Relaxed surfaces of Th3As6Y4Te2K (P2/m)

Miller indices refer to the conventional cell with roughly a = 7.3 Å, b = 4.2 Å, c = 28.9 Å, beta = 94.9°. A slab's termination, or an adsorbate's site, needn't be the most stable one. Unless it was free, the lattice is the bulk crystal's, which may come from another functional.

A (001) slab with As12Te4Th6Y8 beyond the crystal's formula (48 As, 6 K, 16 Te, 24 Th and 32 Y atoms), relaxed in r2SCAN:
126
Lattice="7.3278 0 0 0 8.4741 0 0 0 73.3411" pbc="T T F"
K 4.921 0 8.047
Te 2.415 0 10.219
Te 6.144 2.153 10.24
Te 2.471 4.237 10.208
Te 6.144 6.321 10.24
Y 0.012 0 11.978
Y 3.659 2.132 11.954
Y 0.069 4.237 11.975
Y 3.659 6.342 11.954
As 4.881 0 13.718
As 1.249 2.114 13.732
As 4.891 4.237 13.719
As 1.249 6.36 13.732
Y 2.443 0 15.383
Th 6.133 2.119 15.392
Y 2.445 4.237 15.384
Th 6.133 6.355 15.392
As 0.056 0 17.118
As 3.627 2.119 17.076
As 0.058 4.237 17.117
As 3.627 6.355 17.076
Th 4.88 0 18.812
Y 1.234 2.119 18.81
Th 4.881 4.237 18.812
Y 1.234 6.356 18.81
As 2.42 0 20.485
As 6.136 2.118 20.49
As 2.42 4.237 20.485
As 6.136 6.356 20.49
Th 7.327 0 22.234
Th 3.665 2.119 22.233
Th 7.327 4.237 22.234
Th 3.665 6.355 22.233
As 4.904 0 23.987
As 1.195 2.118 23.98
As 4.904 4.237 23.987
As 1.195 6.356 23.98
Th 2.446 0 25.671
Y 6.094 2.119 25.671
Th 2.447 4.237 25.671
Y 6.094 6.355 25.671
As 7.264 0 27.346
As 7.264 4.237 27.346
As 3.71 2.119 27.393
As 3.71 6.356 27.393
Th 1.198 2.119 29.041
Th 1.198 6.356 29.041
Y 4.884 0 29.063
Y 4.884 4.237 29.063
As 2.444 0 30.763
As 6.084 2.119 30.751
As 2.444 4.237 30.763
As 6.084 6.356 30.751
Y 7.301 0 32.412
Y 3.663 2.119 32.408
Y 7.301 4.237 32.412
Y 3.663 6.356 32.408
Te 4.87 0 34.233
Te 1.209 2.119 34.226
Te 4.87 4.237 34.233
Te 1.209 6.356 34.226
K 2.427 0 36.671
K 6.091 2.119 36.671
K 2.427 4.237 36.671
K 6.091 6.356 36.671
Te 7.313 0 39.108
Te 3.646 2.119 39.115
Te 7.313 4.237 39.108
Te 3.646 6.356 39.115
Y 4.881 0 40.929
Y 1.192 2.119 40.934
Y 4.881 4.237 40.929
Y 1.192 6.356 40.934
As 2.411 0 42.578
As 6.099 2.119 42.59
As 2.411 4.237 42.578
As 6.099 6.356 42.59
Y 7.299 0 44.279
Th 3.656 2.119 44.3
Y 7.299 4.237 44.279
Th 3.656 6.356 44.3
As 1.145 2.119 45.948
As 1.145 6.356 45.948
As 4.918 0 45.995
As 4.918 4.237 45.995
Th 2.408 0 47.67
Y 6.088 2.119 47.67
Th 2.408 4.237 47.67
Y 6.088 6.355 47.67
As 7.279 0 49.354
As 3.66 2.118 49.361
As 7.278 4.237 49.354
As 3.66 6.356 49.361
Th 4.856 0 51.107
Th 1.19 2.119 51.109
Th 4.856 4.237 51.107
Th 1.19 6.355 51.109
As 2.435 0 52.856
As 6.047 2.118 52.851
As 2.435 4.237 52.856
As 6.047 6.356 52.851
Th 7.303 0 54.53
Y 3.62 2.119 54.531
Th 7.302 4.237 54.529
Y 3.62 6.356 54.531
As 4.799 0 56.223
As 4.797 4.237 56.224
As 1.228 2.119 56.265
As 1.228 6.355 56.265
Th 6.049 2.119 57.949
Th 6.049 6.355 57.949
Y 2.412 0 57.959
Y 2.41 4.237 57.957
As 7.302 0 59.623
As 3.606 2.114 59.609
As 7.291 4.237 59.623
As 3.606 6.36 59.609
Y 4.843 0 61.363
Y 1.196 2.132 61.387
Y 4.786 4.237 61.366
Y 1.196 6.342 61.387
Te 2.44 0 63.122
Te 6.039 2.153 63.101
Te 2.384 4.237 63.133
Te 6.039 6.321 63.101
K 7.262 0 65.294

A (001) slab (24 As, 4 K, 8 Te, 12 Th and 16 Y atoms), relaxed in r2SCAN:
64
Lattice="4.237 0 0 0 7.3278 0 0 0 73.3411" pbc="T T F"
K 0 4.923 8.183
Te 0 2.411 10.212
Te 2.119 6.191 10.259
Y 2.119 3.659 12.024
Y 0 0.055 12.086
As 2.119 1.261 13.724
As 0 4.888 13.697
Y 0 2.455 15.408
Th 2.119 6.132 15.422
As 0 0.069 17.118
As 2.119 3.626 17.075
Y 2.119 1.24 18.798
Th 0 4.888 18.797
As 0 2.429 20.48
As 2.119 6.14 20.487
Th 0 0.007 22.231
Th 2.119 3.67 22.231
As 2.119 1.2 23.975
As 0 4.911 23.981
Th 0 2.453 25.665
Y 2.119 6.1 25.665
As 0 7.27 27.341
As 2.119 3.715 27.389
Th 2.119 1.203 29.036
Y 0 4.89 29.058
As 2.119 6.088 30.747
As 0 2.448 30.758
Y 2.119 3.667 32.404
Y 0 7.305 32.408
Te 2.119 1.212 34.223
Te 0 4.873 34.23
K 0 2.427 36.671
K 2.119 6.091 36.671
Te 2.119 3.643 39.118
Te 0 7.31 39.111
Y 2.119 1.188 40.937
Y 0 4.877 40.933
As 0 2.407 42.583
As 2.119 6.095 42.594
Th 2.119 3.652 44.305
Y 0 7.293 44.283
As 2.119 1.14 45.952
As 0 4.913 46
Th 0 2.402 47.676
Y 2.119 6.083 47.676
As 2.119 3.655 49.366
As 0 7.271 49.36
Th 2.119 1.185 51.11
Th 0 4.848 51.11
As 0 2.426 52.861
As 2.119 6.042 52.854
Y 2.119 3.615 54.544
Th 0 7.295 54.544
As 0 4.786 56.223
As 2.119 1.229 56.266
Y 0 2.4 57.933
Th 2.119 6.05 57.919
As 2.119 3.594 59.617
As 0 7.295 59.644
Y 2.119 1.196 61.317
Y 0 4.8 61.255
Te 0 2.444 63.129
Te 2.119 5.992 63.082
K 0 7.26 65.158
